Relaxed structures from a DFT study of interstitial La at the 90° Shockley partial in Si (Fd-3m)

They can include metastable forms and reference structures, such as a clean host or a free molecule. Learned potentials proposed many of the starting structures, and made any amorphous part.

The defect in the dipole's cell (LaSi576, charge +1), relaxed in r2SCAN:
577
Lattice="18.8602 -18.9094 0.0129 21.0645 18.9094 -0.0214 0 0 15.3992" pbc="T T T"
Si 19.652 -16.15 0.021
Si 21.839 -15.348 0.022
Si 15.079 -12.999 0.013
Si 21.745 -12.992 0.015
Si 17.3 -12.206 0.017
Si 23.929 -12.162 0.014
Si 10.555 -9.857 0.015
Si 17.262 -9.841 0.013
Si 23.902 -9.821 0.01
Si 19.487 -9.06 0.013
Si 19.509 -6.701 0.013
Si 26.128 -6.698 0.003
Si 8.261 -5.884 0.009
Si 15.07 -5.897 0.005
Si 21.736 -5.919 0.01
Si 28.344 -5.93 0.026
Si 21.825 -3.563 0.01
Si 15.162 -3.531 0.004
Si 3.687 -2.758 0.022
Si 17.435 -2.758 0.005
Si 24.062 -2.798 0.005
Si 17.725 -0.408 0.012
Si 1.104 0.398 0.04
Si 20.251 2.745 0.005
Si 34.021 2.708 0.029
Si 7.345 2.79 0.003
Si 13.742 2.895 0.017
Si 22.501 3.543 0.002
Si 29.37 3.477 0.018
Si 36.237 3.545 0.004
Si 15.95 3.608 0.007
Si 16.014 5.944 0.01
Si 22.615 5.901 0.001
Si 29.382 5.869 -0.006
Si 18.225 6.711 0.003
Si 24.86 6.675 0
Si 31.639 6.651 -0.001
Si 24.894 9.043 0
Si 11.644 9.068 -0.008
Si 18.25 9.056 0.007
Si 13.846 9.839 0.025
Si 20.457 9.848 0
Si 27.128 9.83 0.008
Si 20.427 12.202 0.001
Si 27.105 12.205 0
Si 16.023 12.938 -0.007
Si 22.635 12.993 -0.003
Si 22.545 15.352 -0.002
Si 18.113 16.138 -0.005
Si 28.395 -3.58 0.057
Si 3.364 -0.398 0.087
Si 7.634 0.428 0.073
Si 13.822 12.175 0.058
Si 30.597 -2.777 0.176
Si 13.342 0.614 0.262
Si 31.41 -0.705 1.134
Si 11.132 0.618 1.256
Si 11.717 -3.426 1.806
Si 10.579 2.87 1.761
Si 16.336 -16.148 1.944
Si 18.536 -15.347 1.946
Si 18.43 -12.991 1.94
Si 25.03 -12.959 1.924
Si 13.909 -12.258 1.939
Si 20.636 -12.202 1.938
Si 13.896 -9.865 1.93
Si 20.598 -9.847 1.934
Si 27.191 -9.818 1.909
Si 16.135 -9.066 1.94
Si 22.806 -9.05 1.936
Si 29.409 -9.09 1.929
Si 9.434 -9.042 1.941
Si 29.409 -6.769 1.938
Si 16.162 -6.69 1.942
Si 22.827 -6.702 1.935
Si 9.436 -6.637 1.929
Si 18.408 -5.913 1.939
Si 25.043 -5.926 1.93
Si 11.687 -5.825 1.869
Si 25.119 -3.578 1.939
Si 18.504 -3.549 1.941
Si 20.754 -2.76 1.934
Si 14.052 -2.702 1.908
Si 33.58 -0.64 1.873
Si 27.607 -0.467 1.923
Si 21.007 -0.407 1.92
Si 23.269 0.389 1.889
Si 37.718 0.4 1.915
Si 23.61 2.733 1.912
Si 4.084 2.76 1.936
Si 16.96 2.756 1.935
Si 32.759 3.378 1.947
Si 19.185 3.547 1.93
Si 25.914 3.474 1.918
Si 6.234 3.608 1.907
Si 12.712 3.732 1.921
Si 32.733 5.797 1.929
Si 19.295 5.902 1.927
Si 25.991 5.857 1.908
Si 12.736 6.04 1.931
Si 28.253 6.622 1.948
Si 14.948 6.745 1.934
Si 21.519 6.697 1.924
Si 8.347 6.769 1.864
Si 28.271 9.027 1.927
Si 14.953 9.074 1.945
Si 21.556 9.056 1.926
Si 17.155 9.847 1.931
Si 23.781 9.845 1.922
Si 17.122 12.188 1.933
Si 23.759 12.21 1.924
Si 19.313 12.988 1.926
Si 25.981 13.008 1.924
Si 19.219 15.339 1.922
Si 21.404 16.142 1.919
Si 21.091 18.501 1.926
Si 31.598 -5.987 2.025
Si 4.839 -3.535 1.95
Si 33.807 -2.958 1.977
Si 27.336 -2.816 1.977
Si 7.061 -2.707 1.957
Si 14.52 -0.374 2.007
Si 4.491 0.414 2.006
Si 16.734 0.402 1.957
Si 30.421 2.617 2.038
Si 31.586 -3.647 2.109
Si 6.801 -0.34 2.11
Si 29.86 0.273 2.54
Si 11.232 -0.342 3.461
Si 9.473 3.685 3.696
Si 26.09 -9.076 3.842
Si 12.778 -9.035 3.846
Si 12.79 -6.635 3.824
Si 10.659 -2.649 3.753
Si 24.275 -0.417 3.826
Si 36.658 -0.415 3.838
Si 26.497 0.365 3.795
Si 34.388 0.36 3.829
Si 13.683 2.783 3.827
Si 22.513 3.541 3.838
Si 36.237 3.538 3.844
Si 22.625 5.903 3.84
Si 9.454 6.009 3.765
Si 24.874 6.678 3.832
Si 24.912 9.056 3.837
Si 27.151 9.857 3.844
Si 27.149 12.251 3.841
Si 22.623 12.984 3.846
Si 22.525 15.341 3.845
Si 19.656 -16.149 3.872
Si 21.841 -15.345 3.872
Si 15.078 -13.008 3.862
Si 21.739 -12.995 3.864
Si 17.3 -12.212 3.863
Si 23.931 -12.198 3.859
Si 10.549 -9.873 3.861
Si 23.891 -9.856 3.857
Si 17.266 -9.849 3.86
Si 19.49 -9.064 3.859
Si 26.09 -6.75 3.855
Si 19.516 -6.705 3.858
Si 28.305 -6.049 3.86
Si 15.05 -5.873 3.864
Si 21.739 -5.912 3.858
Si 8.324 -5.805 3.862
Si 28.323 -3.743 3.885
Si 34.857 -3.652 3.925
Si 21.833 -3.558 3.855
Si 15.118 -3.496 3.869
Si 8.313 -3.39 3.854
Si 3.66 -2.765 3.864
Si 24.058 -2.771 3.855
Si 17.408 -2.746 3.867
Si 3.341 -0.406 3.871
Si 17.696 -0.395 3.92
Si 1.108 0.402 3.852
Si 13.426 0.426 3.9
Si 19.958 0.397 3.871
Si 20.26 2.746 3.85
Si 26.982 2.689 3.88
Si 34.018 2.711 3.854
Si 7.301 2.893 3.857
Si 15.898 3.556 3.855
Si 29.363 5.813 3.899
Si 15.991 5.909 3.857
Si 31.614 6.632 3.855
Si 18.206 6.689 3.851
Si 11.645 6.775 3.852
Si 18.238 9.038 3.852
Si 11.641 9.094 3.86
Si 13.858 9.821 3.879
Si 20.446 9.837 3.851
Si 13.846 12.145 3.912
Si 20.417 12.193 3.851
Si 16.037 12.926 3.885
Si 18.134 16.137 3.861
Si 29.318 3.409 3.967
Si 30.452 -2.869 4.054
Si 7.712 0.603 4.124
Si 29.837 -0.655 4.702
Si 9.912 0.609 5.126
Si 27.612 -0.635 5.576
Si 10.449 2.852 5.629
Si 11.707 -3.436 5.738
Si 8.36 6.745 5.716
Si 16.32 -16.156 5.798
Si 18.524 -15.356 5.798
Si 18.421 -12.999 5.792
Si 25.028 -12.947 5.797
Si 13.949 -12.207 5.785
Si 20.629 -12.211 5.79
Si 20.587 -9.857 5.787
Si 13.917 -9.832 5.77
Si 27.196 -9.832 5.762
Si 16.152 -9.051 5.782
Si 22.794 -9.068 5.781
Si 29.401 -9.07 5.796
Si 9.43 -9.049 5.786
Si 16.176 -6.684 5.778
Si 22.807 -6.725 5.784
Si 29.399 -6.749 5.806
Si 9.434 -6.647 5.784
Si 25.016 -5.96 5.779
Si 31.604 -6.01 5.849
Si 18.419 -5.91 5.781
Si 11.68 -5.834 5.762
Si 4.823 -3.55 5.778
Si 18.518 -3.552 5.779
Si 25.062 -3.629 5.786
Si 27.267 -2.923 5.783
Si 20.764 -2.757 5.778
Si 33.713 -2.813 5.802
Si 7.032 -2.709 5.77
Si 14.012 -2.696 5.818
Si 33.437 -0.45 5.777
Si 21.028 -0.406 5.779
Si 4.329 0.406 5.821
Si 16.572 0.409 5.846
Si 23.255 0.404 5.755
Si 37.752 0.399 5.751
Si 4.089 2.77 5.783
Si 16.947 2.751 5.783
Si 23.582 2.75 5.772
Si 19.181 3.54 5.773
Si 25.854 3.531 5.77
Si 32.872 3.511 5.797
Si 6.243 3.628 5.801
Si 12.66 3.586 5.755
Si 12.705 5.93 5.763
Si 19.292 5.898 5.775
Si 25.968 5.895 5.768
Si 32.792 5.882 5.777
Si 14.917 6.696 5.784
Si 21.52 6.688 5.768
Si 28.226 6.663 5.788
Si 14.94 9.034 5.799
Si 21.555 9.047 5.771
Si 28.259 9.05 5.774
Si 17.151 9.805 5.786
Si 23.781 9.831 5.765
Si 17.134 12.142 5.794
Si 23.754 12.197 5.766
Si 19.316 12.98 5.78
Si 25.973 12.996 5.762
Si 19.235 15.336 5.784
Si 21.421 16.142 5.779
Si 21.142 18.508 5.769
Si 31.582 -3.69 5.909
Si 6.535 -0.375 5.881
Si 14.254 -0.334 5.947
Si 30.645 2.681 5.878
Si 31.259 0.382 6.206
Si 9.817 -0.373 7.309
Si 26.648 0.347 7.515
Si 10.409 -2.68 7.596
Si 24.367 -0.412 7.629
Si 9.468 3.675 7.588
Si 9.445 5.997 7.642
Si 19.662 -16.151 7.721
Si 21.845 -15.348 7.72
Si 15.079 -13 7.716
Si 21.747 -12.992 7.715
Si 17.299 -12.205 7.718
Si 23.93 -12.163 7.713
Si 10.55 -9.865 7.713
Si 17.263 -9.84 7.713
Si 23.901 -9.823 7.709
Si 12.787 -9.054 7.696
Si 19.487 -9.057 7.712
Si 26.108 -9.043 7.687
Si 12.813 -6.668 7.674
Si 19.511 -6.697 7.712
Si 26.126 -6.704 7.702
Si 8.261 -5.881 7.706
Si 15.067 -5.898 7.705
Si 21.737 -5.909 7.708
Si 28.339 -5.939 7.724
Si 21.83 -3.551 7.709
Si 28.384 -3.595 7.733
Si 34.817 -3.637 7.706
Si 8.188 -3.509 7.698
Si 15.161 -3.532 7.704
Si 3.692 -2.76 7.723
Si 17.433 -2.758 7.705
Si 24.058 -2.761 7.7
Si 17.722 -0.408 7.71
Si 36.736 -0.416 7.685
Si 1.124 0.399 7.743
Si 19.957 0.397 7.69
Si 34.518 0.359 7.669
Si 20.248 2.746 7.702
Si 27.002 2.696 7.65
Si 34.028 2.7 7.725
Si 7.344 2.789 7.702
Si 13.743 2.896 7.717
Si 29.319 3.438 7.716
Si 22.495 3.545 7.697
Si 36.239 3.545 7.71
Si 15.951 3.608 7.708
Si 29.358 5.835 7.697
Si 16.015 5.944 7.711
Si 22.612 5.903 7.697
Si 31.61 6.642 7.696
Si 11.648 6.738 7.684
Si 18.227 6.706 7.706
Si 24.855 6.682 7.694
Si 18.253 9.05 7.713
Si 24.891 9.048 7.696
Si 11.646 9.06 7.692
Si 13.853 9.818 7.726
Si 20.46 9.843 7.7
Si 27.123 9.842 7.694
Si 20.431 12.198 7.703
Si 27.103 12.213 7.692
Si 16.026 12.937 7.702
Si 22.639 12.989 7.697
Si 22.551 15.347 7.7
Si 18.115 16.129 7.701
Si 3.377 -0.399 7.787
Si 7.634 0.426 7.771
Si 13.834 12.148 7.759
Si 30.599 -2.853 7.859
Si 13.343 0.614 7.963
Si 31.148 -0.608 8.365
Si 11.133 0.618 8.957
Si 33.338 -0.591 9.447
Si 11.718 -3.422 9.505
Si 27.516 -0.443 9.501
Si 10.579 2.869 9.462
Si 16.351 -16.15 9.639
Si 18.545 -15.346 9.642
Si 18.433 -12.99 9.638
Si 25.029 -12.962 9.624
Si 13.903 -12.258 9.637
Si 20.638 -12.2 9.637
Si 13.895 -9.865 9.628
Si 20.599 -9.845 9.633
Si 27.188 -9.823 9.608
Si 16.134 -9.065 9.639
Si 29.406 -9.101 9.628
Si 9.433 -9.033 9.635
Si 22.806 -9.048 9.634
Si 29.401 -6.783 9.632
Si 16.163 -6.689 9.641
Si 22.826 -6.7 9.631
Si 9.437 -6.632 9.626
Si 18.408 -5.911 9.638
Si 25.04 -5.92 9.624
Si 11.688 -5.821 9.567
Si 25.119 -3.57 9.622
Si 18.506 -3.548 9.641
Si 33.753 -2.89 9.646
Si 20.754 -2.757 9.632
Si 27.331 -2.798 9.645
Si 14.053 -2.7 9.608
Si 21.011 -0.404 9.614
Si 23.27 0.393 9.561
Si 37.748 0.402 9.616
Si 23.601 2.74 9.61
Si 4.085 2.758 9.637
Si 16.962 2.756 9.637
Si 32.736 3.374 9.633
Si 19.188 3.545 9.633
Si 25.892 3.501 9.593
Si 6.234 3.606 9.607
Si 12.713 3.732 9.623
Si 32.728 5.793 9.614
Si 19.297 5.898 9.631
Si 25.981 5.878 9.608
Si 12.736 6.039 9.633
Si 14.95 6.743 9.638
Si 21.52 6.695 9.625
Si 28.234 6.672 9.613
Si 8.346 6.765 9.563
Si 21.558 9.054 9.628
Si 28.261 9.058 9.614
Si 17.155 9.847 9.635
Si 23.782 9.843 9.624
Si 17.122 12.19 9.639
Si 23.761 12.207 9.626
Si 19.317 12.983 9.627
Si 25.983 13.007 9.624
Si 19.223 15.331 9.623
Si 21.408 16.139 9.62
Si 21.111 18.499 9.626
Si 31.597 -6.026 9.718
Si 4.841 -3.536 9.651
Si 7.063 -2.707 9.658
Si 14.523 -0.372 9.709
Si 4.497 0.413 9.708
Si 16.738 0.403 9.66
Si 30.375 2.644 9.689
Si 14.954 9.071 9.653
Si 31.586 -3.708 9.774
Si 6.805 -0.34 9.811
Si 29.68 0.354 9.859
Si 11.232 -0.342 11.163
Si 26.469 0.391 11.412
Si 9.472 3.685 11.398
Si 26.091 -9.073 11.539
Si 12.783 -9.025 11.542
Si 26.089 -6.745 11.547
Si 12.793 -6.627 11.522
Si 28.306 -6.041 11.549
Si 28.33 -3.732 11.55
Si 24.065 -2.767 11.545
Si 10.659 -2.649 11.454
Si 24.261 -0.409 11.511
Si 36.632 -0.424 11.49
Si 34.326 0.316 11.453
Si 26.972 2.718 11.55
Si 34.008 2.685 11.523
Si 13.684 2.783 11.528
Si 22.514 3.54 11.54
Si 36.234 3.524 11.526
Si 22.626 5.903 11.545
Si 9.454 6.01 11.466
Si 24.873 6.682 11.537
Si 31.62 6.651 11.54
Si 24.912 9.059 11.544
Si 27.15 9.863 11.545
Si 27.149 12.254 11.545
Si 22.625 12.983 11.548
Si 22.527 15.339 11.546
Si 18.127 16.138 11.548
Si 19.657 -16.149 11.572
Si 21.841 -15.344 11.572
Si 15.078 -13.017 11.552
Si 21.74 -12.994 11.563
Si 17.298 -12.215 11.559
Si 23.931 -12.196 11.558
Si 10.554 -9.859 11.554
Si 17.266 -9.85 11.557
Si 23.891 -9.854 11.555
Si 19.49 -9.063 11.557
Si 19.517 -6.704 11.556
Si 15.053 -5.869 11.563
Si 21.74 -5.911 11.555
Si 8.325 -5.804 11.562
Si 21.838 -3.556 11.551
Si 34.826 -3.604 11.593
Si 15.121 -3.493 11.569
Si 8.314 -3.389 11.555
Si 3.662 -2.768 11.566
Si 17.412 -2.744 11.567
Si 3.346 -0.407 11.574
Si 17.705 -0.394 11.623
Si 1.116 0.402 11.554
Si 13.427 0.426 11.601
Si 19.971 0.395 11.573
Si 20.264 2.745 11.555
Si 7.301 2.893 11.559
Si 29.277 3.534 11.562
Si 15.899 3.556 11.558
Si 15.992 5.908 11.561
Si 29.344 5.899 11.556
Si 18.208 6.687 11.553
Si 11.645 6.776 11.554
Si 18.239 9.037 11.554
Si 11.641 9.096 11.562
Si 13.856 9.828 11.585
Si 20.447 9.836 11.553
Si 13.84 12.155 11.621
Si 20.419 12.192 11.553
Si 16.023 12.962 11.572
Si 30.476 -2.877 11.692
Si 7.712 0.603 11.826
Si 29.861 -0.623 11.984
Si 31.561 0.78 12.598
Si 9.912 0.609 12.827
Si 27.547 -0.682 13.16
Si 10.449 2.853 13.33
Si 30.706 2.853 13.339
Si 11.708 -3.435 13.439
Si 37.726 0.395 13.417
Si 8.36 6.75 13.415
Si 16.313 -16.159 13.484
Si 18.518 -15.359 13.495
Si 18.419 -13.002 13.49
Si 25.028 -12.944 13.497
Si 13.972 -12.184 13.476
Si 20.626 -12.213 13.489
Si 20.586 -9.859 13.486
Si 13.928 -9.815 13.466
Si 27.197 -9.826 13.46
Si 22.793 -9.071 13.48
Si 29.401 -9.059 13.495
Si 9.434 -9.047 13.484
Si 16.161 -9.041 13.48
Si 16.182 -6.677 13.477
Si 22.805 -6.728 13.482
Si 29.397 -6.734 13.5
Si 9.436 -6.646 13.484
Si 25.015 -5.967 13.476
Si 31.592 -5.966 13.55
Si 18.424 -5.906 13.48
Si 11.682 -5.832 13.462
Si 4.823 -3.552 13.482
Si 25.065 -3.637 13.475
Si 18.523 -3.549 13.478
Si 27.282 -2.959 13.475
Si 20.772 -2.758 13.478
Si 33.7 -2.789 13.495
Si 7.031 -2.71 13.471
Si 14.013 -2.696 13.518
Si 21.041 -0.408 13.487
Si 33.401 -0.43 13.477
Si 4.327 0.407 13.525
Si 16.576 0.408 13.546
Si 23.275 0.402 13.46
Si 16.949 2.75 13.485
Si 23.588 2.749 13.477
Si 4.087 2.771 13.485
Si 19.183 3.539 13.475
Si 25.865 3.522 13.461
Si 6.242 3.63 13.502
Si 12.659 3.587 13.455
Si 32.948 3.571 13.467
Si 12.705 5.932 13.463
Si 19.293 5.898 13.477
Si 25.972 5.892 13.473
Si 32.818 5.928 13.467
Si 14.915 6.701 13.486
Si 21.521 6.688 13.471
Si 28.224 6.675 13.48
Si 14.937 9.041 13.503
Si 21.557 9.048 13.474
Si 28.259 9.059 13.48
Si 17.146 9.816 13.479
Si 23.782 9.832 13.47
Si 17.126 12.156 13.478
Si 23.754 12.197 13.47
Si 19.312 12.984 13.478
Si 25.974 12.993 13.469
Si 19.228 15.34 13.475
Si 21.414 16.145 13.473
Si 21.125 18.509 13.458
Si 31.563 -3.631 13.61
Si 6.534 -0.375 13.584
Si 14.256 -0.334 13.647
La 29.592 0.535 14.902
Si 9.816 -0.374 15.01
Si 10.409 -2.682 15.296
Si 26.617 0.285 15.27
Si 27.009 2.673 15.349
Si 9.467 3.678 15.288
Si 9.445 6.001 15.342
Si 12.793 -9.051 15.395
Si 26.11 -9.039 15.387
Si 12.815 -6.666 15.374
Si 34.82 -3.638 15.389
Si 8.187 -3.511 15.398
Si 24.336 -0.455 15.36
Si 36.718 -0.407 15.358
Si 19.962 0.397 15.393
Si 34.492 0.372 15.371
Si 11.648 6.745 15.383
